Relaxed structures: MnTi on amorphous HfO2

The learned potential PET-MAD made the oxide and the electrode by melting and quenching. DFT then relaxed the atoms toward forces of 0.1 eV/Å.

A periodic stack of oxide and electrode (Hf42Mn41O84Ti41), relaxed in r2SCAN:
208
Lattice="10.5 0 0 0 10.5 0 0 0 24.9856" pbc="T T T"
Hf 2.289 4.429 0.035
Hf 1.033 0.997 0.238
O 7.979 5.013 0.279
Hf 7.869 0.694 0.542
Hf 0.377 7.874 0.54
O 6.167 1.816 0.987
O 9.341 9.162 0.989
O 1.686 9.682 0.958
O 9.677 1.323 1.098
O 7.185 7.035 1.594
O 1.951 7.301 1.695
O 4.279 9.22 1.787
O 5.929 4.384 1.865
O 2.351 4.779 1.894
O 7.083 9.879 1.909
O 1.479 1.939 2.058
O 9.982 7.095 2.235
O 9.857 4.609 2.37
Hf 7.832 5.105 2.373
O 7.992 2.983 2.459
Hf 10.014 2.648 2.655
Hf 8.409 8.349 2.66
Hf 2.566 8.832 2.908
O 4.288 1.098 2.986
Hf 5.864 2.616 2.983
Hf 0.966 5.776 2.959
Hf 5.58 10.002 3.288
Hf 2.56 1.994 3.754
O 1.665 10.41 3.795
O 1.225 3.665 3.948
O 8.028 6.335 3.966
O 6.647 1.091 4.136
O 4.204 3.282 4.104
O 1.696 7.407 4.165
O 9.522 1.674 4.292
O 6.771 8.652 4.331
O 4.129 8.918 4.324
O 9.434 9.193 4.283
O 6.842 3.793 4.645
O 0.047 5.601 4.981
Hf 0.17 0.197 5.163
O 1.473 1.773 5.562
Hf 7.8 2.119 5.681
Hf 8.49 5.439 5.699
Hf 5.068 3.815 5.89
Hf 8.055 8.887 5.927
Hf 0.885 3.833 5.982
O 5.042 5.894 6.018
Hf 0.899 7.328 6.005
Hf 4.999 8.028 5.98
O 9.302 3.547 6.165
O 8.736 0.316 6.331
O 9.293 7.314 6.403
O 3.017 3.838 6.471
O 2.993 7.587 6.536
O 5.77 2.006 6.566
O 0.627 9.296 6.559
O 6.254 9.595 6.709
O 1.405 5.622 7.016
Ti 3.4 5.741 7.327
Ti 5.173 0.353 7.827
Ti 6.24 5.75 7.759
Ti 8.194 0.538 8.302
Ti 3.054 3.082 8.343
Ti 3.354 8.418 8.324
Ti 8.85 3.897 8.426
Ti 8.551 7.014 8.365
Ti 6.385 2.744 8.452
Mn 6.503 8.67 8.507
Ti 0.452 9.496 8.548
Ti 0.57 5.676 8.781
Ti 1.108 1.572 9.166
Mn 4.648 4.397 9.177
Mn 5.038 7.117 9.333
Mn 2.845 10.466 9.511
Mn 4.416 1.545 9.762
Mn 0.553 3.69 9.91
Mn 7.011 4.979 9.873
Mn 9.446 1.286 10.011
Mn 0.296 7.771 10.002
Ti 2.811 5.83 10.128
Ti 8.426 9.182 10.257
Mn 6.834 0.914 10.513
Mn 2.428 8.478 10.469
Ti 5.092 9.476 10.513
Mn 5.881 3.021 10.907
Mn 8.305 2.999 10.858
Ti 9.257 5.9 11.101
Ti 3.166 3.159 11.201
Ti 6.67 7.169 11.156
Mn 4.943 5.278 11.343
Ti 0.413 9.927 11.314
Mn 2.578 0.772 11.532
Mn 0.913 4.786 11.685
Ti 0.546 2.226 11.932
Mn 3.972 7.357 11.926
Mn 7.032 4.728 12.178
Ti 8.755 0.848 12.432
Ti 5.029 1.02 12.428
Ti 1.287 7.269 12.369
Mn 9.322 8.305 12.541
Mn 7.139 9.453 12.524
Mn 2.853 5.087 12.739
Mn 6.992 2.373 12.974
Ti 2.902 9.583 13.019
Mn 4.909 3.65 13.07
Mn 5.267 8.655 13.165
Ti 9.145 3.762 13.31
Mn 0.682 0.156 13.646
Ti 7.964 6.514 13.588
Ti 2.83 1.882 13.791
Mn 0.132 5.747 13.801
Ti 5.124 6.139 13.773
Mn 1.399 3.779 13.949
Mn 6.657 0.227 14.138
Mn 6.809 4.284 14.433
Mn 0.186 1.93 14.567
Ti 8.882 9.786 14.57
Mn 3.744 8.214 14.833
Ti 2.408 6.148 14.997
Ti 0.765 8.511 15
Mn 8.328 2.098 15.091
Mn 3.877 4.158 15.055
Mn 9.457 7.14 15.273
Ti 5.596 2.443 15.396
Ti 4.445 10.35 15.432
Ti 6.612 8.21 15.48
Mn 2.079 10.466 15.677
Ti 8.749 4.873 15.979
Mn 0.848 4.128 16.1
Ti 5.938 5.136 16.336
Ti 2.413 2.396 16.494
Mn 4.554 6.955 16.467
Ti 7.386 0.442 16.648
Mn 0.444 6.244 16.637
Ti 10.389 0.339 16.659
Mn 9.601 2.659 16.726
Mn 8.569 8.588 16.686
Ti 2.593 8.373 16.958
O 7.535 5.354 17.475
Mn 4.59 3.265 17.572
Ti 3.373 5.179 17.677
O 3.187 2.047 18.315
Hf 6.643 7.258 18.433
O 9.101 3.205 18.53
O 4.383 6.877 18.535
O 7.278 0.744 18.615
Hf 0.449 4.064 18.648
O 10.488 6.024 18.616
Hf 0.107 8.012 18.62
O 8.517 8.259 18.661
O 10.366 10.256 18.721
Hf 1.928 0.427 18.826
Hf 7.188 3.813 18.838
O 2.085 8.597 18.877
O 3.836 10.217 19.161
O 5.437 2.72 19.257
O 5.948 8.913 19.424
Hf 5.486 0.696 19.669
O 2.211 4.814 19.668
O 1.224 2.326 19.808
O 6.801 5.602 19.844
Hf 8.501 10.098 19.767
Hf 3.98 8.338 19.877
Hf 3.474 3.172 20.072
O 0.107 8.117 20.849
O 1.683 0.003 20.921
O 7.421 3.377 20.923
O 9.344 0.899 21.094
O 4.171 1.558 21.149
O 6.769 0.433 21.206
O 4.342 4.676 21.307
O 8.076 8.722 21.251
O 2.723 7.262 21.363
Hf 0.653 1.704 21.681
Hf 6.302 4.966 21.734
Hf 2.003 5.292 21.686
O 4.564 8.972 21.746
O 5.986 7.008 21.993
O 2.26 3.182 22.104
O 0.128 5.532 22.187
Hf 9.232 7.315 22.196
Hf 1.409 9.002 22.191
Hf 7.931 1.962 22.313
O 9.759 2.978 22.423
Hf 6.511 9.289 22.542
O 8.145 5.598 22.844
O 5.986 2.891 22.959
Hf 4.209 7.15 22.952
Hf 4.155 1.989 23.136
O 0.735 0.338 23.272
O 2.809 5.731 23.516
O 0.066 8.136 23.457
O 5.102 0.246 23.611
O 7.714 0.235 23.619
O 7.946 8.104 23.636
O 2.781 8.562 23.708
Hf 9.626 4.412 23.918
O 5.595 5.439 23.922
O 8.113 2.744 24.301
O 5.357 8.212 24.319
O 2.961 1.054 24.561
Hf 6.949 6.762 24.615
O 0.787 3.136 24.65
O 4.047 3.417 24.671
Hf 6.236 3.628 24.935
O 0.337 5.767 24.907
Hf 3.862 9.747 24.888

A periodic stack of oxide and electrode (Hf42Mn41O84Ti41), relaxed in r2SCAN:
208
Lattice="10.5 0 0 0 10.5 0 0 0 25.4846" pbc="T T T"
O 9.511 0.251 0.124
O 8.617 3.404 0.115
Hf 2.686 2.034 0.237
O 1.552 6.071 0.32
Hf 6.624 3.017 0.52
Hf 5.936 7.212 0.611
Hf 5.255 0.026 0.654
O 1.28 8.653 0.732
O 4.252 8.742 0.742
O 4.146 6.239 0.902
O 6.827 9.127 1.133
O 4.647 2.242 1.154
O 9.672 5.53 1.179
Hf 10.22 3.578 1.42
O 2.255 0.64 1.745
Hf 0.027 10.076 1.757
Hf 3.743 4.506 1.939
Hf 0.512 6.961 1.875
O 9.504 8.294 1.864
O 1.823 3.356 1.957
O 5.759 4.149 2.233
O 7.128 6.605 2.19
O 10.296 1.704 2.276
O 7.266 2.149 2.322
O 4.986 0.275 2.621
O 2.187 7.78 2.946
O 8.627 10.324 2.946
Hf 7.663 8.521 3.171
Hf 3.5 9.391 3.214
Hf 5.507 2.128 3.346
O 9.013 3.822 3.292
O 5.293 8.44 3.444
Hf 1.829 1.724 3.476
O 3.535 5.477 3.627
O 0.646 5.857 3.617
O 3.609 2.928 3.658
Hf 7.203 5.05 3.67
O 0.779 10.181 3.714
Hf 8.741 1.631 3.784
O 9.255 7.958 4.446
O 3.136 0.523 4.454
O 6.811 1.407 4.726
O 0.361 2.431 4.739
O 5.914 3.895 4.68
O 6.705 6.69 4.675
Hf 2.317 6.736 4.751
Hf 10.437 4.422 4.944
O 3.307 8.583 5.093
O 7.191 9.068 5.231
Hf 4.028 4.221 5.401
O 8.575 5.228 5.396
Hf 5.276 8.055 5.447
Hf 0.03 9.331 5.45
O 9.163 0.521 5.589
O 1.918 4.734 5.652
O 4.207 6.274 5.917
O 0.987 7.605 6.033
Hf 8.161 7.181 6.1
Hf 7.204 0.335 6.412
O 3.671 2.398 6.38
O 5.189 9.937 6.444
Hf 3.35 0.394 6.632
O 1.214 0.067 6.686
Ti 10.083 1.822 6.986
O 9.336 8.656 7.072
O 6.336 7.484 7.261
Ti 8.956 4.578 7.463
Ti 1.492 4.401 7.635
Ti 4.951 5.875 7.815
Ti 0.144 7.055 7.88
Ti 4.066 3.041 8.219
Mn 6.573 4.001 8.323
Mn 8.104 2.26 8.428
Ti 5.576 9.133 8.435
Ti 1.172 10.425 8.738
Ti 8.933 9.192 8.941
Mn 0.06 3.257 9.034
Ti 7.31 6.501 8.993
Mn 7.164 0.206 9.133
Mn 3.485 0.328 9.228
Mn 5.452 1.47 9.368
Mn 1.794 2.128 9.531
Ti 2.709 6.313 9.511
Mn 3.154 8.712 9.466
Mn 0.357 5.392 9.723
Ti 9.53 1.377 10.076
Mn 2.676 3.998 10.185
Ti 5.412 4.335 10.296
Ti 8.492 4.225 10.426
Mn 9.291 6.758 10.45
Ti 0.774 8.143 10.393
Mn 7.169 2.404 10.489
Ti 5.159 7.361 10.517
Mn 7.324 8.533 10.671
Mn 3.687 2.066 10.895
Ti 4.819 10.113 11.224
Mn 2.084 0.031 11.386
Mn 7.462 0.141 11.449
Mn 3.073 8.144 11.634
Ti 1.079 2.702 11.921
Ti 1.564 5.882 11.95
Ti 9.959 10.038 11.912
Mn 5.657 1.968 11.998
Mn 4.39 5.887 11.956
Ti 7.2 6.27 12.166
Mn 6.643 3.951 12.444
Mn 9.46 7.591 12.518
Ti 3.736 3.94 12.81
Ti 9.635 5.038 12.964
Mn 1.136 8.497 12.973
Mn 3.589 1.309 13.122
Ti 8.376 1.808 13.083
Mn 7.728 9.078 13.054
Ti 5.426 8.189 13.279
Mn 5.933 0.285 13.46
Mn 3.352 9.579 13.593
Ti 1.2 0.654 13.898
Ti 3.156 6.851 13.942
Mn 10.491 2.951 14.144
Mn 5.731 5.46 14.062
Mn 7.861 4.174 14.214
Mn 1.467 4.57 14.292
Mn 0.404 6.74 14.393
Ti 5.664 2.532 14.682
Mn 2.791 2.629 14.705
Ti 9.45 9.19 14.672
Ti 8.149 6.703 15.012
Mn 7.469 0.587 15.246
Mn 4.582 0.088 15.311
Ti 1.688 8.837 15.32
Mn 6.532 8.993 15.291
Ti 4.027 4.883 15.638
Mn 5.822 6.92 15.618
Mn 8.374 2.459 15.675
Mn 10.201 0.689 15.794
Ti 9.907 4.649 15.903
Mn 1.819 6.43 16.185
Ti 4.144 8.344 16.248
Mn 0.827 2.489 16.291
Mn 3.844 2.691 16.49
Ti 6.879 4.372 16.575
Ti 2.459 0.711 16.719
Ti 10.357 7.382 16.902
Ti 7.833 9.022 17.041
Ti 5.919 0.638 17.211
Ti 1.914 4.42 17.258
Ti 8.838 1.367 17.621
O 7.057 4.516 18.483
O 2.398 0.722 18.663
Hf 8.124 6.341 18.818
O 9.957 7.389 18.782
O 7.299 8.176 18.758
Hf 1.03 2.236 18.959
O 5.291 0.033 19.106
O 1.609 4.247 19.245
O 9.628 2.007 19.459
Hf 0.842 6.204 19.776
O 4.502 3.023 20.028
Hf 3.799 0.946 20.107
Hf 6.939 9.655 20.056
O 9.475 5.41 20.179
Hf 6.197 4.157 20.272
O 6.782 6.077 20.42
O 2.836 6.183 20.518
O 8.935 10.162 20.451
O 2.15 2.179 20.791
Hf 2.922 4.101 21.044
O 2.811 9.761 21.07
Hf 8.691 1.521 21.228
O 7.764 3.385 21.164
O 0.829 7.744 21.243
O 6.737 0.87 21.293
O 4.969 8.076 21.361
O 7.805 8.314 21.631
Hf 3.03 7.811 21.721
O 0.996 4.822 21.832
O 5 4.94 21.879
Hf 9.854 8.977 21.861
Hf 9.378 4.616 22.012
O 4.294 1.031 22.138
Hf 6.421 7.007 22.214
O 0.384 0.227 22.406
O 9.826 2.728 22.529
Hf 2.594 0.215 22.911
O 3.004 3.673 23.004
O 7.783 5.508 22.957
Hf 6.017 1.025 23.249
O 8.326 0.7 23.259
O 2.817 6.349 23.519
O 2.769 8.857 23.562
O 9.53 8.696 23.733
Hf 4.739 4.742 23.887
O 10.094 5.321 23.858
Hf 10.171 1.397 24.033
O 5.826 2.989 23.963
Hf 1.557 4.822 23.984
O 5.333 6.77 24.001
O 6.171 9.621 23.95
O 1.547 0.855 24.526
O 4.01 0.771 24.626
Hf 8.037 9.498 24.79
Hf 8.421 5.562 24.959
O 7.72 7.411 25.011
O 0.729 3.079 25.095
O 6.793 1.065 25.338
O 3.3 4.039 25.337
Hf 2.792 7.644 25.268
O 6.448 5.019 25.385

A periodic stack of oxide and electrode (Hf42Mn41O84Ti41), relaxed in r2SCAN:
208
Lattice="10.5 0 0 0 10.5 0 0 0 25.1186" pbc="T T T"
O 0.552 9.266 0.154
O 2.745 7.674 0.302
Hf 4.58 5.493 0.445
O 9.166 7.427 0.441
O 7.199 9.291 0.53
Hf 0.846 0.742 0.627
O 9.255 0.47 0.667
Hf 7.673 3.564 0.727
O 6.69 5.313 0.839
Hf 7.163 7.353 1.038
Hf 3.583 2.591 1.105
Hf 0.824 7.407 1.059
O 4.732 0.742 1.318
O 5.123 7.28 1.389
O 1.526 2.958 1.509
O 6.976 1.663 1.649
Hf 3.909 9.083 1.611
O 2.253 10.284 1.867
O 9.178 3.116 2.046
O 4.085 4.409 2.056
O 0.415 5.75 2.284
Hf 8.717 1.127 2.612
O 0.299 0.977 2.694
O 10.402 8.319 2.794
O 7.663 7.613 2.909
O 2.462 7.934 2.862
O 3.826 2.133 3.197
Hf 5.56 0.919 3.335
Hf 0.551 3.287 3.344
O 4.789 9.555 3.368
Hf 1.142 9.735 3.602
O 7.868 5.346 3.674
Hf 9.658 6.57 3.703
O 7.432 0.093 3.832
O 6.272 3.013 4.083
Hf 4.42 3.893 4.052
O 2.244 4.527 4.075
O 4.733 5.938 4.161
Hf 2.605 6.508 4.247
O 9.121 2.181 4.391
Hf 6.563 6.759 4.463
O 10.041 4.619 4.559
O 10.02 10.097 4.921
O 1.164 2.305 5.033
Hf 8.043 3.809 5.008
O 2.533 10.093 5.027
O 0.814 6.964 5.074
O 8.615 7.469 5.306
O 5.057 0.799 5.506
O 6.211 8.519 5.477
Hf 8.125 9.458 5.5
O 3.38 7.457 5.84
O 3.948 3.273 5.901
Hf 4.314 9.308 5.908
Hf 2.855 1.506 6.078
O 6.946 5.561 6.08
Hf 10.013 1.376 6.229
Ti 0.571 4.315 6.289
O 8.013 0.646 6.65
O 7.253 3.143 6.822
Ti 8.509 6.557 7.121
Ti 0.929 7.242 7.13
O 1.235 0.91 7.227
Hf 6.071 1.531 7.314
O 3.704 10.486 7.51
Ti 3.92 6.643 7.599
Ti 3.688 3.817 7.768
Ti 6.379 4.703 7.873
Ti 8.944 3.525 8.047
Mn 10.337 5.617 8.193
Ti 1.212 2.675 8.435
Ti 6.559 8.067 8.521
Ti 8.405 10.46 8.595
Ti 0.588 10.224 8.671
Mn 1.921 5.361 8.759
Ti 3.46 8.976 8.948
Mn 8.97 8.099 8.979
Ti 3.591 1.246 9.188
Mn 5.454 2.662 9.726
Mn 9.701 1.749 9.82
Mn 5.347 5.428 9.831
Mn 3.41 6.4 9.845
Ti 8.072 5.862 9.91
Ti 6.012 0.005 10.111
Mn 8.044 3.09 10.218
Ti 0.754 7.514 10.194
Ti 3.162 3.721 10.424
Mn 1.31 1.766 10.529
Ti 0.152 4.323 10.535
Mn 2.019 9.946 10.57
Ti 5.389 7.802 10.889
Mn 7.731 8.658 10.872
Ti 9.737 9.966 11.218
Mn 6.389 4.075 11.289
Mn 2.108 5.966 11.646
Mn 4.033 9.894 11.613
Mn 9.261 7.232 11.772
Mn 3.019 8.005 11.832
Ti 7.636 1.516 11.883
Ti 4.617 1.881 12.146
Mn 9.961 2.078 12.189
Ti 4.428 5.254 12.378
Ti 1.654 0.7 12.541
Mn 0.301 5.887 12.681
Ti 7.08 6.46 12.718
Ti 8.974 4.12 12.757
Ti 1.764 3.6 12.927
Ti 6.473 9.759 12.883
Ti 0.938 8.363 13.191
Mn 6.385 3.624 13.367
Mn 8.659 8.608 13.592
Ti 4.656 7.802 13.699
Mn 9.514 0.197 13.783
Mn 3.769 10.274 13.906
Mn 5.929 1.331 14.331
Mn 4.193 3.526 14.334
Mn 8.179 2.011 14.419
Mn 0.238 2.336 14.36
Mn 9.598 6.768 14.383
Mn 3.001 1.751 14.52
Ti 2.618 5.878 14.468
Mn 5.471 5.665 14.673
Mn 1.205 0.275 14.784
Mn 6.73 7.916 15.02
Mn 2.681 8.576 15.023
Mn 0.203 4.899 15.056
Ti 7.962 5.104 15.09
Mn 7.673 10.268 15.259
Mn 10.343 9.113 15.419
Mn 5.27 9.767 15.422
Mn 6.418 3.345 15.75
Mn 9.194 3.129 15.892
Ti 1.676 3.284 15.867
Ti 1.025 7.187 16.274
Ti 4.646 1.65 16.412
Ti 9.905 0.846 16.541
Ti 4.371 4.626 16.527
Ti 4.431 7.757 16.64
Ti 2.39 10.289 16.564
Mn 7.212 1.281 16.721
Mn 6.506 6.033 16.665
Ti 8.565 7.788 16.665
Mn 9.603 5.48 16.981
Ti 7.535 4.067 17.729
O 0.909 0.326 18.03
O 3.765 1.501 18.238
O 1.738 7.264 18.18
O 3.701 4.832 18.41
Hf 1.742 5.247 18.41
O 8.696 8.547 18.563
O 7.57 1.027 18.736
Hf 0.418 8.789 18.671
O 4.512 7.819 18.893
Hf 5.294 5.904 19.04
O 1.223 3.149 19.06
Hf 5.683 1.619 19.323
O 6.299 3.662 19.297
Hf 2.088 1.318 19.437
O 9.031 4.497 19.352
Hf 8.821 6.638 19.753
Hf 7.946 9.792 19.904
O 5.859 10.136 19.936
O 2.042 9.557 19.987
O 6.932 5.902 20.347
O 0.018 7.6 20.325
Hf 4.134 9.222 20.287
O 9.877 10.069 20.444
O 1.731 5.213 20.5
O 3.779 0.903 20.702
Hf 0.372 3.715 20.932
Hf 7.621 3.955 20.877
O 7.571 8.117 20.998
O 4.482 5.845 21.057
O 1.425 1.926 21.335
O 6.489 2.264 21.341
O 9.175 2.708 21.609
O 9.237 5.431 21.67
Hf 0.628 9.032 21.801
O 4.828 8.412 21.966
Hf 6.173 6.8 22.093
Hf 2.881 5.397 22.197
O 3.749 3.367 22.422
O 2.11 7.291 22.395
Hf 2.977 1.376 22.646
O 6.659 4.697 22.561
O 2.457 9.865 22.702
O 1.123 4.208 22.787
Hf 5.616 3.017 23.035
O 9.865 8.018 23.006
O 10.294 10.496 23.11
Hf 9.078 1.572 23.248
O 4.927 1.118 23.396
O 7.736 10.479 23.448
Hf 9.221 6.171 23.578
O 4.464 6.359 23.613
Hf 3.459 8.277 23.585
O 7.357 7.052 23.765
O 7.361 2.333 24.222
O 0.002 2.271 24.466
Hf 9.085 9.269 24.496
O 0.564 6.094 24.611
O 2.522 1.551 24.678
O 9.082 4.444 24.692
Hf 0.876 4.102 24.834
O 4.69 9.375 24.788
Hf 6.18 0.374 24.877
O 2.844 4.517 24.917
O 5.194 3.415 25.083

A periodic stack of oxide and electrode (Hf42Mn41O84Ti41), relaxed in r2SCAN:
208
Lattice="10.5 0 0 0 10.5 0 0 0 25.1633" pbc="T T T"
Hf 5.356 1.471 0.078
Hf 5.472 6.472 0.22
Hf 8.536 8.854 0.282
O 1.543 10.115 0.573
O 1.906 7.425 0.766
O 6.732 8.188 0.892
O 4.183 10.401 0.883
O 1.41 4.925 0.96
O 9.774 7.393 1.092
O 6.794 0.52 1.247
O 2.021 2.15 1.155
O 4.062 5.116 1.188
O 6.942 5.254 1.329
O 9.38 4.289 1.495
O 4.225 7.784 1.502
O 10.023 1.669 1.619
O 5.025 2.656 1.591
O 8.996 9.574 2.143
Hf 0.704 3.347 2.171
Hf 2.379 0.378 2.315
Hf 2.695 6.261 2.25
Hf 5.594 9.438 2.353
Hf 8.295 1.016 2.612
Hf 4.623 4.005 2.998
Hf 8.067 4.864 3.01
O 2.493 4.079 3.135
Hf 10.152 8.087 3.064
O 1.107 9.543 3.24
O 3.936 10.172 3.447
O 8.157 2.924 3.465
O 1.212 6.759 3.514
O 6.81 0.036 3.72
O 4.033 5.99 3.723
O 1.571 1.464 3.793
O 9.188 6.306 3.834
O 6.271 4.883 3.902
O 5.553 8.301 4.106
O 0.222 3.688 4.164
O 9.192 0.848 4.524
O 4.25 2.776 4.511
O 9.773 8.762 4.939
Hf 2.246 2.958 5.072
Hf 0.519 5.601 5.088
Hf 5.459 6.477 5.083
Hf 0.511 10.413 5.11
Hf 4.283 9.508 5.434
Hf 9.326 2.759 5.588
Hf 7.427 0.322 5.713
O 2.349 9.85 5.861
O 7.328 2.433 6.042
O 2.069 4.762 5.979
O 5.382 0.535 6.132
O 7.215 6.415 6.132
O 0.598 1.811 6.204
O 9.52 4.7 6.228
Hf 5.297 2.778 6.442
O 4.994 4.886 6.409
O 4.403 7.709 6.375
O 0.438 6.998 6.452
Hf 8.878 7.496 6.646
O 7.673 9.118 6.601
O 3.208 2.571 6.79
Ti 6.546 5.421 7.79
Ti 3.54 4.643 7.87
Ti 2.013 9.615 7.875
Ti 7.744 2.235 8.13
Mn 5.588 0.622 8.212
Ti 10.398 1.281 8.238
Ti 9.46 4.357 8.239
Ti 0.976 6.921 8.301
Ti 4.545 7.688 8.379
Ti 3.398 1.719 8.484
Ti 8.066 9.811 8.457
Mn 10.447 9.092 8.978
Mn 5.401 3.099 9.102
Mn 4.193 9.798 9.263
Ti 8.983 6.655 9.512
Mn 6.691 7.311 9.584
Mn 7.401 4.387 9.762
Mn 2.928 6.233 9.842
Mn 1.97 0.463 9.901
Mn 5.016 5.496 9.876
Mn 2.398 8.412 9.982
Mn 6.303 9.45 10.012
Mn 8.835 0.495 10.408
Mn 7.102 1.688 10.436
Mn 9.395 3.057 10.364
Ti 3.136 3.467 10.544
Mn 0.788 2.172 10.582
Ti 0.81 4.94 10.558
Ti 4.726 1.06 10.93
Mn 0.405 7.212 10.886
Mn 5.574 3.783 11.299
Ti 8.394 8.468 11.335
Ti 0.464 9.768 11.268
Mn 6.689 6.046 11.542
Ti 5.032 8.115 11.496
Mn 3.16 9.806 11.755
Mn 7.756 3.518 12.027
Mn 4.025 5.276 12.099
Ti 9.012 5.573 12.14
Ti 2.395 7.148 12.232
Mn 2.439 1.251 12.299
Ti 9.378 1.607 12.483
Ti 6.899 10.27 12.634
Mn 6.161 2.137 12.74
Ti 1.291 3.265 12.868
Mn 4.004 2.887 12.982
Mn 0.832 5.536 13.345
Mn 7.089 7.421 13.311
Ti 10.435 7.718 13.434
Mn 9.315 9.921 13.384
Mn 4.917 6.64 13.678
Ti 4.485 0.401 13.843
Ti 6.463 4.78 13.792
Mn 3.628 8.669 13.903
Ti 1.371 10.133 13.935
Ti 3.167 4.919 14.446
Ti 9.464 4.157 14.467
Mn 5.689 8.817 14.599
Mn 8.821 6.422 14.707
Ti 7.271 2.251 14.79
Mn 2.14 7.591 14.829
Mn 8.281 8.578 14.863
Mn 4.912 2.77 15.006
Ti 2.613 1.755 15.213
Ti 9.846 1.17 15.278
Mn 1.138 3.568 15.441
Mn 7.186 10.473 15.504
Mn 6.701 6.703 15.73
Mn 5.231 4.704 16.04
Ti 0.938 5.878 15.953
Ti 4.385 7.153 16.136
Ti 10.466 8.782 16.091
Mn 7.827 4.234 16.323
Ti 2.747 9.556 16.453
Mn 0.943 0.603 16.623
Ti 5.161 0.866 16.69
Ti 3.234 3.689 16.919
Ti 6.815 8.726 16.98
Ti 8.962 6.287 17.085
Ti 10.051 3.566 17.239
Ti 7.77 1.644 17.477
Mn 6.199 3.32 17.461
O 10.319 7.687 17.959
Hf 6.357 6.035 18.361
O 0.804 1.026 18.51
O 2.799 9.432 18.557
O 4.753 0.463 18.66
O 3.243 3.134 18.825
Hf 0.715 9.365 18.852
O 8.38 5.749 19.047
O 6.752 8.33 18.982
Hf 2.785 1.163 19.069
O 9.894 3.216 19.201
O 6.117 3.869 19.331
Hf 4.702 8.839 19.278
O 4.634 6.708 19.371
O 9.413 10.063 19.44
O 7.832 1.733 19.532
Hf 3.565 4.976 19.707
Hf 10.456 6.375 19.74
O 1.739 5.513 19.833
Hf 5.772 1.753 19.969
Hf 8.122 3.916 20.05
Hf 10.034 1.448 20.286
O 1.017 8.029 20.46
Hf 7.923 9.237 20.54
O 1.503 0.15 20.61
O 6.009 10.157 20.736
O 9.002 7.596 20.829
O 3.833 1.488 20.881
O 3.816 8.698 21.186
O 1.114 2.575 21.379
O 4.215 4.32 21.434
O 9.804 5.246 21.351
O 7.133 5.072 21.57
O 8.723 0.241 21.73
O 9.022 2.79 21.662
O 6.435 2.41 21.848
Hf 1.941 9.097 21.902
O 6.965 8.174 22.231
Hf 2.593 1.572 22.506
Hf 8.317 6.565 22.45
Hf 5.313 9.328 22.586
Hf 0.103 3.817 22.686
Hf 5.688 4.165 22.705
O 1.06 0.297 23.105
Hf 7.975 1.473 23.088
O 3.459 10.185 23.244
O 1.565 5.199 23.542
O 6.275 0.304 23.643
O 1.674 8.031 23.57
O 9.342 7.803 23.819
O 4.025 2.508 23.865
O 1.48 2.71 23.918
O 9.493 5.289 23.884
O 4.45 5.194 24.006
O 6.951 5.771 24.007
O 9.423 2.702 24.119
O 4.741 7.99 24.075
O 6.785 2.946 24.401
O 9.051 0.151 24.574
Hf 0.489 6.706 24.634
Hf 2.851 4.147 24.741
Hf 0.385 1.099 24.887
Hf 8.156 4.341 25.05
Hf 3.084 8.827 25.028
